Relaxed crystal structures

KAgF3 (Pnma), relaxed in r2SCAN:
{"group": "Pnma", "cell": {"a": 6.374, "b": 8.355, "c": 6.039}, "sites": [["K", "4c", 0.0549, 0.25, 0.9885], ["Ag", "4b", 0, 0, 0.5], ["F", "4c", 0.4833, 0.25, 0.0672], ["F", "8d", 0.3131, 0.0349, 0.7217]]}

AgF2 (Pna21), relaxed in r2SCAN:
{"group": "Pna2_1", "cell": {"a": 10.395, "b": 3.869, "c": 4.216}, "sites": [["Ag", "4a", 0.8744, 0.3236, 0], ["F", "4a", 0.0045, 0.261, 0.3755], ["F", "4a", 0.746, 0.4138, 0.6282]]}

KAgF3 (Fd-3m), relaxed in r2SCAN:
{"group": "Fd-3m", "origin": 2, "cell": {"a": 11.204}, "sites": [["K", "16c", 0, 0, 0], ["Ag", "16d", 0.5, 0.5, 0.5], ["F", "48f", 0.4122, 0.125, 0.125]]}

AgF2 (I41/a), relaxed in r2SCAN:
{"group": "I4_1/a", "origin": 2, "cell": {"a": 7.421, "c": 9.165}, "sites": [["Ag", "8c", 0, 0, 0], ["F", "16f", 0.2005, 0.1933, 0.0297]]}

Ag2MgF6 (P21/c), relaxed in r2SCAN:
{"group": "P2_1/n", "cell": {"a": 4.812, "b": 4.863, "c": 10.343, "beta": 93.66}, "sites": [["Mg", "2a", 0, 0, 0], ["Ag", "4e", 1.0035, 0.9722, 0.3347], ["F", "4e", 0.3002, 0.267, 0.0089], ["F", "4e", 0.3099, 0.2762, 0.3599], ["F", "4e", 0.3262, 0.3246, 0.6632]]}

CsAg2F5 (I41md), relaxed in r2SCAN:
{"group": "I4_1md", "cell": {"a": 7.479, "c": 11.126}, "sites": [["Cs", "4a", 0, 0, 0.51], ["Ag", "8b", 0, 0.2537, 0.1418], ["F", "4a", 0, 0, 0.256], ["F", "16c", 0.186, 0.2182, 0.0058]]}

Ag3F4 (P21/c), relaxed in r2SCAN:
{"group": "P2_1/c", "cell": {"a": 3.623, "b": 9.741, "c": 5.866, "beta": 91.97}, "sites": [["Ag", "2a", 0, 0, 0], ["Ag", "4e", 0.4895, 0.3179, 0.0712], ["F", "4e", 0.4322, 0.0484, 0.2389], ["F", "4e", 0.9908, 0.2008, 0.8565]]}

AgF2 (C2), relaxed in r2SCAN:
{"group": "C2", "cell": {"a": 10.891, "b": 3.924, "c": 4.026, "beta": 91.7}, "sites": [["Ag", "4c", 0.1298, 0, 0.1556], ["F", "2a", 0, 0.631, 0], ["F", "2b", 0, 0.1224, 0.5], ["F", "4c", 0.2483, 0.9062, 0.7568]]}

AgF2 (P41212), relaxed in r2SCAN:
{"group": "P4_12_12", "cell": {"a": 3.989, "c": 10.572}, "sites": [["Ag", "4a", 0.0862, 0.0862, 0], ["F", "8b", 0.0093, 0.6891, 0.1273]]}

AgF2 (P41212), relaxed in HSE06:
{"group": "P4_12_12", "cell": {"a": 4.109, "c": 10.648}, "sites": [["Ag", "4a", 0.1077, 0.1077, 0], ["F", "8b", 0.0178, 0.7246, 0.1242]]}
